Relaxed point defects in Nb3AlC2 (P63/mmc)

Each is one defect in a periodic cell, named by the atoms that it adds and removes. Nearby atoms may have rearranged, and its site needn't be the most stable one. Unless it was free, the lattice is the bulk crystal's, which may come from another functional.

One interstitial H atom (Al8C16HNb24), relaxed in r2SCAN with the lattice free:
49
Lattice="3.1096 5.3859 0 3.1096 -5.3859 0 0 0 -19.2756" pbc="T T T"
C 3.107 -1.802 -17.961
C 1.557 0.894 -17.958
C 4.667 0.899 -17.961
C 3.116 3.584 -17.961
Nb 3.115 -3.597 -16.699
Nb 1.557 -0.898 -16.699
Nb 4.667 -0.902 -16.735
Nb 3.109 1.789 -16.699
Al 1.557 -2.697 -14.463
Al 4.667 -2.616 -14.488
Al 3.182 -0.044 -14.488
Al 6.151 -0.044 -14.488
H 1.557 0.894 -13.301
Nb 3.121 -3.6 -12.228
Nb 1.557 -0.892 -12.228
Nb 4.667 -0.902 -12.203
Nb 3.103 1.786 -12.228
C 3.113 -1.799 -10.958
C 4.667 0.892 -10.958
C 3.111 3.587 -10.958
C 1.557 0.894 -10.915
Nb 1.557 -2.697 -9.64
Nb 3.112 -0.004 -9.618
Nb 1.557 2.689 -9.618
Nb 3.111 5.382 -9.618
C 3.111 -3.594 -8.309
C 1.557 -0.903 -8.309
C 4.667 -0.902 -8.308
C 3.113 1.792 -8.309
Nb 3.111 -1.8 -7.065
Nb 1.557 0.894 -7.064
Nb 4.667 0.894 -7.065
Nb 3.112 3.586 -7.065
Al 1.557 -2.697 -4.817
Al 3.113 -0.005 -4.818
Al 1.557 2.69 -4.818
Al 3.111 5.381 -4.818
Nb 3.112 -1.8 -2.575
Nb 1.557 0.893 -2.577
Nb 4.667 0.894 -2.575
Nb 3.112 3.586 -2.575
C 3.113 -3.595 -1.329
C 1.557 -0.901 -1.329
C 4.667 -0.902 -1.329
C 3.111 1.791 -1.329
Nb 1.557 -2.697 -0.005
Nb 0.004 -0.003 -0.01
Nb 3.11 -0.003 -0.01
Nb 1.557 2.687 -0.01

One interstitial B atom (Al18BC36Nb54), relaxed in r2SCAN with the lattice free:
109
Lattice="4.6746 8.0967 0 4.6746 -8.0967 0 0 0 -19.1509" pbc="T T T"
Nb 3.122 -5.403 -19.125
Nb 1.559 -2.697 -19.125
Nb 0.004 -0.001 -19.116
Nb 3.114 -0.001 -19.116
Nb 1.559 2.692 -19.116
Nb 4.671 2.693 -19.125
C 6.234 -1.802 -17.855
C 4.676 -4.513 -17.805
C 3.107 -1.796 -17.805
C 1.559 0.897 -17.78
C 4.665 0.903 -17.805
C 7.803 0.903 -17.805
C 3.118 3.583 -17.805
C 6.234 3.596 -17.807
C 4.686 6.3 -17.805
Nb 3.122 -3.599 -16.573
Nb 6.234 -3.583 -16.604
Nb 4.692 -0.912 -16.604
Nb 7.776 -0.912 -16.604
Nb 6.234 1.791 -16.573
Nb 4.671 4.498 -16.573
Nb 4.704 -6.317 -16.466
Nb 1.559 -0.87 -16.466
Nb 3.089 1.78 -16.466
Al 6.234 -5.057 -14.352
Al 4.684 -2.697 -14.352
Al 7.784 -2.697 -14.352
Al 3.415 -0.175 -14.352
Al 9.052 -0.175 -14.352
Al 6.234 -0.013 -14.352
B 1.559 0.897 -14.352
Al 4.769 2.75 -14.352
Al 7.699 2.75 -14.352
Al 6.234 5.287 -14.352
Nb 4.704 -6.317 -12.237
Nb 1.559 -0.87 -12.237
Nb 3.089 1.78 -12.237
Nb 3.122 -3.599 -12.131
Nb 6.234 -3.583 -12.099
Nb 4.692 -0.912 -12.099
Nb 7.776 -0.912 -12.099
Nb 6.234 1.791 -12.131
Nb 4.671 4.498 -12.131
C 4.676 -4.513 -10.898
C 3.107 -1.796 -10.898
C 1.559 0.897 -10.924
C 4.665 0.903 -10.898
C 7.803 0.903 -10.898
C 3.118 3.583 -10.898
C 6.234 3.596 -10.896
C 4.686 6.3 -10.898
C 6.234 -1.802 -10.848
Nb 3.122 -5.403 -9.578
Nb 1.559 -2.697 -9.578
Nb 0.004 -0.001 -9.588
Nb 3.114 -0.001 -9.588
Nb 1.559 2.692 -9.588
Nb 4.671 2.693 -9.578
Nb 4.675 -2.702 -9.545
Nb 6.234 -0.002 -9.545
Nb 3.118 5.395 -9.545
C 4.678 -6.301 -8.266
C 3.115 -3.603 -8.254
C 6.234 -3.606 -8.252
C 1.559 -0.9 -8.266
C 4.671 -0.9 -8.252
C 7.796 -0.9 -8.252
C 3.116 1.795 -8.266
C 6.234 1.799 -8.254
C 4.678 4.494 -8.254
Nb 4.676 -4.504 -7.015
Nb 3.115 -1.8 -7.015
Nb 6.234 -1.802 -7.003
Nb 1.559 0.897 -7.026
Nb 4.673 0.898 -7.015
Nb 7.795 0.898 -7.015
Nb 3.117 3.593 -7.015
Nb 6.234 3.596 -7.017
Nb 4.678 6.296 -7.015
Al 3.118 -5.401 -4.776
Al 1.559 -2.702 -4.776
Al 4.667 -2.707 -4.776
Al 0.006 0 -4.776
Al 3.113 0 -4.776
Al 6.234 0.007 -4.776
Al 1.559 2.691 -4.776
Al 4.676 2.696 -4.776
Al 3.126 5.39 -4.776
Nb 4.676 -4.504 -2.537
Nb 3.115 -1.8 -2.537
Nb 6.234 -1.802 -2.549
Nb 1.559 0.897 -2.527
Nb 4.673 0.898 -2.537
Nb 7.795 0.898 -2.537
Nb 3.117 3.593 -2.537
Nb 6.234 3.596 -2.535
Nb 4.678 6.296 -2.537
C 4.678 -6.301 -1.286
C 3.115 -3.603 -1.299
C 6.234 -3.606 -1.301
C 1.559 -0.9 -1.286
C 4.671 -0.9 -1.301
C 7.796 -0.9 -1.301
C 3.116 1.795 -1.286
C 6.234 1.799 -1.299
C 4.678 4.494 -1.299
Nb 4.675 -2.702 -0.007
Nb 6.234 -0.002 -0.007
Nb 3.118 5.395 -0.007

One interstitial N atom (Al18C36NNb54), relaxed in r2SCAN with the lattice free:
109
Lattice="4.6806 8.1071 0 4.6806 -8.1071 0 0 0 -19.1661" pbc="T T T"
C 4.681 -4.509 -17.851
C 3.119 -1.804 -17.851
C 1.561 0.898 -17.851
C 4.68 0.899 -17.851
C 7.804 0.899 -17.851
C 3.122 3.598 -17.851
C 4.684 6.303 -17.851
C 6.242 -1.804 -17.845
C 6.242 3.6 -17.845
Nb 4.683 -6.309 -16.618
Nb 3.122 -3.606 -16.614
Nb 6.242 -3.607 -16.613
Nb 1.561 -0.903 -16.618
Nb 4.681 -0.903 -16.613
Nb 7.803 -0.903 -16.613
Nb 3.12 1.798 -16.618
Nb 6.242 1.798 -16.614
Nb 4.681 4.501 -16.614
Al 4.681 -2.706 -14.38
Al 0.003 -0.002 -14.38
Al 3.12 -0.002 -14.38
Al 6.242 -0.002 -14.38
Al 1.561 2.698 -14.38
Al 4.684 2.701 -14.38
Al 7.8 2.701 -14.38
Al 3.122 5.401 -14.38
Al 6.242 5.399 -14.38
Nb 4.683 -6.309 -12.141
Nb 3.122 -3.606 -12.145
Nb 6.242 -3.607 -12.146
Nb 1.561 -0.903 -12.141
Nb 4.681 -0.903 -12.146
Nb 7.803 -0.903 -12.146
Nb 3.12 1.798 -12.141
Nb 6.242 1.798 -12.145
Nb 4.681 4.501 -12.145
C 4.681 -4.509 -10.908
C 3.119 -1.804 -10.908
C 6.242 -1.804 -10.914
C 1.561 0.898 -10.908
C 4.68 0.899 -10.908
C 7.804 0.899 -10.908
C 3.122 3.598 -10.908
C 6.242 3.6 -10.914
C 4.684 6.303 -10.908
Nb 4.682 -2.705 -9.594
Nb 0.003 -0.002 -9.578
Nb 3.12 -0.002 -9.578
Nb 6.242 -0.003 -9.594
Nb 1.561 2.697 -9.578
Nb 4.686 2.702 -9.582
Nb 7.797 2.702 -9.582
Nb 3.122 5.402 -9.594
Nb 6.242 5.396 -9.582
C 4.69 -6.313 -8.254
C 3.121 -3.607 -8.273
C 6.242 -3.606 -8.269
C 1.561 -0.894 -8.254
C 4.682 -0.904 -8.269
C 7.802 -0.904 -8.269
C 3.113 1.794 -8.254
C 6.242 1.8 -8.273
C 4.683 4.501 -8.273
Nb 4.674 -4.498 -7.04
Nb 3.125 -1.815 -7.04
Nb 6.242 -1.804 -7.034
Nb 1.561 0.898 -6.958
Nb 4.693 0.9 -7.04
Nb 7.791 0.9 -7.04
Nb 3.129 3.609 -7.04
Nb 6.242 3.6 -7.03
Nb 4.678 6.292 -7.04
Al 3.126 -5.41 -4.796
Al 6.242 -5.301 -4.796
Al 1.561 -2.701 -4.796
Al 4.682 -2.705 -4.796
Al 3.214 -0.056 -4.796
Al 9.27 -0.056 -4.796
Al 6.242 -0.003 -4.796
N 1.561 0.898 -4.796
Al 4.678 2.697 -4.796
Al 3.121 5.402 -4.796
Nb 4.674 -4.498 -2.553
Nb 3.125 -1.815 -2.553
Nb 6.242 -1.804 -2.559
Nb 1.561 0.898 -2.635
Nb 4.693 0.9 -2.553
Nb 7.791 0.9 -2.553
Nb 3.129 3.609 -2.553
Nb 6.242 3.6 -2.562
Nb 4.678 6.292 -2.553
C 4.69 -6.313 -1.339
C 3.121 -3.607 -1.32
C 6.242 -3.606 -1.324
C 1.561 -0.894 -1.339
C 4.682 -0.904 -1.324
C 7.802 -0.904 -1.324
C 3.113 1.794 -1.339
C 6.242 1.8 -1.32
C 4.683 4.501 -1.32
Nb 4.682 -2.705 0.002
Nb 0.003 -0.002 -0.015
Nb 3.12 -0.002 -0.015
Nb 6.242 -0.003 0.002
Nb 1.561 2.697 -0.015
Nb 4.686 2.702 -0.011
Nb 7.797 2.702 -0.011
Nb 3.122 5.402 0.002
Nb 6.242 5.396 -0.011

One interstitial O atom (Al18C36Nb54O), relaxed in r2SCAN with the lattice free:
109
Lattice="4.6747 8.0968 0 4.6747 -8.0968 0 0 0 -19.2041" pbc="T T T"
Nb 3.121 -0.012 -19.202
Nb 6.236 -0.012 -19.202
Nb 4.678 2.686 -19.202
C 4.678 -4.51 -17.881
C 3.119 -1.812 -17.884
C 6.237 -1.812 -17.884
C 1.561 0.887 -17.884
C 4.678 0.888 -17.882
C 7.796 0.887 -17.884
C 3.12 3.588 -17.884
C 6.237 3.588 -17.884
C 4.678 6.286 -17.884
Nb 4.678 -6.309 -16.643
Nb 3.121 -3.611 -16.643
Nb 6.236 -3.611 -16.643
Nb 1.562 -0.912 -16.645
Nb 4.678 -0.912 -16.643
Nb 7.795 -0.912 -16.645
Nb 3.12 1.788 -16.643
Nb 6.237 1.788 -16.643
Nb 4.678 4.487 -16.645
Al 4.678 -2.711 -14.408
Al 3.119 -0.013 -14.408
Al 6.238 -0.013 -14.408
Al 1.562 2.687 -14.408
Al 4.678 2.689 -14.408
Al 7.795 2.687 -14.408
Al 3.123 5.388 -14.408
Al 6.234 5.388 -14.408
Al 4.678 8.081 -14.408
Nb 4.678 -6.309 -12.173
Nb 3.121 -3.611 -12.173
Nb 6.236 -3.611 -12.173
Nb 1.562 -0.912 -12.171
Nb 4.678 -0.912 -12.173
Nb 7.795 -0.912 -12.171
Nb 3.12 1.788 -12.173
Nb 6.237 1.788 -12.173
Nb 4.678 4.487 -12.171
C 4.678 -4.51 -10.935
C 3.119 -1.812 -10.932
C 6.237 -1.812 -10.932
C 1.561 0.887 -10.932
C 4.678 0.888 -10.934
C 7.796 0.887 -10.932
C 3.12 3.588 -10.932
C 6.237 3.588 -10.932
C 4.678 6.286 -10.932
Nb 4.678 -2.71 -9.612
Nb 3.121 -0.012 -9.614
Nb 6.236 -0.012 -9.614
Nb 1.563 2.686 -9.612
Nb 4.678 2.686 -9.614
Nb 7.794 2.686 -9.612
Nb 3.122 5.387 -9.605
Nb 6.234 5.387 -9.605
Nb 4.678 8.082 -9.605
C 4.678 -6.298 -8.288
C 3.13 -3.616 -8.288
C 6.227 -3.616 -8.288
C 1.56 -0.913 -8.292
C 4.678 -0.909 -8.29
C 7.797 -0.913 -8.292
C 3.122 1.786 -8.29
C 6.235 1.786 -8.29
C 4.678 4.488 -8.292
Nb 3.117 -1.807 -7.052
Nb 6.24 -1.807 -7.052
Nb 1.564 0.882 -7.052
Nb 7.793 0.882 -7.052
Nb 3.126 3.587 -7.052
Nb 6.231 3.587 -7.052
Nb 4.678 -4.51 -7.043
Nb 4.678 0.888 -7.043
Nb 4.678 6.286 -7.041
O 4.678 -4.51 -4.806
Al 1.571 -2.716 -4.806
Al 4.678 -2.585 -4.806
Al 0.004 -0.002 -4.806
Al 3.115 -0.015 -4.806
Al 6.242 -0.015 -4.806
Al 1.671 2.624 -4.806
Al 7.686 2.624 -4.806
Al 4.678 2.693 -4.806
Al 3.112 5.381 -4.806
Nb 4.678 -4.51 -2.569
Nb 3.117 -1.807 -2.56
Nb 6.24 -1.807 -2.56
Nb 1.564 0.882 -2.56
Nb 4.678 0.888 -2.569
Nb 7.793 0.882 -2.56
Nb 3.126 3.587 -2.56
Nb 6.231 3.587 -2.56
Nb 4.678 6.286 -2.571
C 4.678 -6.298 -1.324
C 3.13 -3.616 -1.324
C 6.227 -3.616 -1.324
C 1.56 -0.913 -1.32
C 4.678 -0.909 -1.322
C 7.797 -0.913 -1.32
C 3.122 1.786 -1.322
C 6.235 1.786 -1.322
C 4.678 4.488 -1.32
Nb 4.678 -2.71 0
Nb 1.563 2.686 0
Nb 7.794 2.686 0
Nb 3.122 5.387 -0.007
Nb 6.234 5.387 -0.007
Nb 4.678 8.082 -0.007

One interstitial Ni atom (Al18C36Nb54Ni), relaxed in r2SCAN with the lattice free:
109
Lattice="4.6802 8.1064 0 4.6802 -8.1064 0 0 0 -19.2041" pbc="T T T"
Nb 3.126 -5.388 -19.183
Nb 6.241 0.009 -19.183
Nb 4.677 2.718 -19.183
C 4.685 -4.488 -17.879
C 3.121 -1.788 -17.888
C 6.241 -1.791 -17.879
C 1.561 0.914 -17.888
C 4.677 0.912 -17.874
C 7.806 0.912 -17.874
C 3.118 3.618 -17.879
C 6.241 3.622 -17.874
C 4.682 6.319 -17.888
Nb 4.684 -6.292 -16.643
Nb 3.122 -3.587 -16.643
Nb 6.241 -3.589 -16.647
Nb 1.561 -0.887 -16.65
Nb 4.68 -0.889 -16.643
Nb 7.803 -0.889 -16.643
Nb 3.119 1.814 -16.643
Nb 6.241 1.815 -16.637
Nb 4.681 4.52 -16.643
Al 4.685 -8.095 -14.408
Al 3.125 -5.389 -14.408
Al 6.241 -5.387 -14.408
Al 1.561 -2.684 -14.408
Al 4.684 -2.69 -14.408
Al 7.799 -2.69 -14.408
Al 3.117 0.011 -14.408
Al 6.241 0.009 -14.408
Al 4.678 2.718 -14.408
Nb 4.684 -6.292 -12.173
Nb 3.122 -3.587 -12.173
Nb 6.241 -3.589 -12.169
Nb 1.561 -0.887 -12.166
Nb 4.68 -0.889 -12.173
Nb 7.803 -0.889 -12.173
Nb 3.119 1.814 -12.173
Nb 6.241 1.815 -12.179
Nb 4.681 4.52 -12.173
C 4.685 -4.488 -10.937
C 3.121 -1.788 -10.929
C 6.241 -1.791 -10.937
C 1.561 0.914 -10.929
C 4.677 0.912 -10.942
C 7.806 0.912 -10.942
C 3.118 3.618 -10.937
C 6.241 3.622 -10.942
C 4.682 6.319 -10.929
Nb 4.684 -8.094 -9.604
Nb 3.126 -5.388 -9.633
Nb 6.241 -5.393 -9.608
Nb 1.561 -2.685 -9.604
Nb 4.68 -2.687 -9.608
Nb 7.803 -2.687 -9.608
Nb 3.119 0.012 -9.604
Nb 6.241 0.009 -9.633
Nb 4.677 2.718 -9.633
C 4.688 -6.292 -8.29
C 3.124 -3.583 -8.29
C 6.241 -3.589 -8.275
C 1.561 -0.887 -8.277
C 4.677 -0.893 -8.29
C 7.806 -0.893 -8.29
C 3.114 1.814 -8.29
C 6.241 1.815 -8.338
C 4.678 4.524 -8.29
Nb 4.707 0.929 -7.101
Nb 7.776 0.929 -7.101
Nb 6.241 3.587 -7.101
Nb 4.674 -4.494 -7.044
Nb 3.108 -1.78 -7.017
Nb 6.241 -1.779 -7.044
Nb 1.561 0.899 -7.017
Nb 3.129 3.612 -7.044
Nb 4.695 6.326 -7.017
Al 6.241 -5.352 -4.806
Al 4.715 -2.708 -4.806
Al 7.768 -2.708 -4.806
Ni 1.561 -0.887 -4.806
Al 6.241 0.034 -4.806
Al 3.458 0.208 -4.806
Al 9.025 0.208 -4.806
Al 4.699 2.706 -4.806
Al 7.784 2.706 -4.806
Al 6.241 5.03 -4.806
Nb 4.674 -4.494 -2.568
Nb 3.108 -1.78 -2.595
Nb 6.241 -1.779 -2.568
Nb 1.561 0.899 -2.595
Nb 3.129 3.612 -2.568
Nb 4.695 6.326 -2.595
Nb 4.707 0.929 -2.511
Nb 7.776 0.929 -2.511
Nb 6.241 3.587 -2.511
C 4.688 -6.292 -1.322
C 3.124 -3.583 -1.322
C 6.241 -3.589 -1.337
C 1.561 -0.887 -1.335
C 4.677 -0.893 -1.322
C 7.806 -0.893 -1.322
C 3.114 1.814 -1.322
C 6.241 1.815 -1.274
C 4.678 4.524 -1.322
Nb 4.684 -8.094 -0.008
Nb 6.241 -5.393 -0.004
Nb 1.561 -2.685 -0.008
Nb 4.68 -2.687 -0.004
Nb 7.803 -2.687 -0.004
Nb 3.119 0.012 -0.008
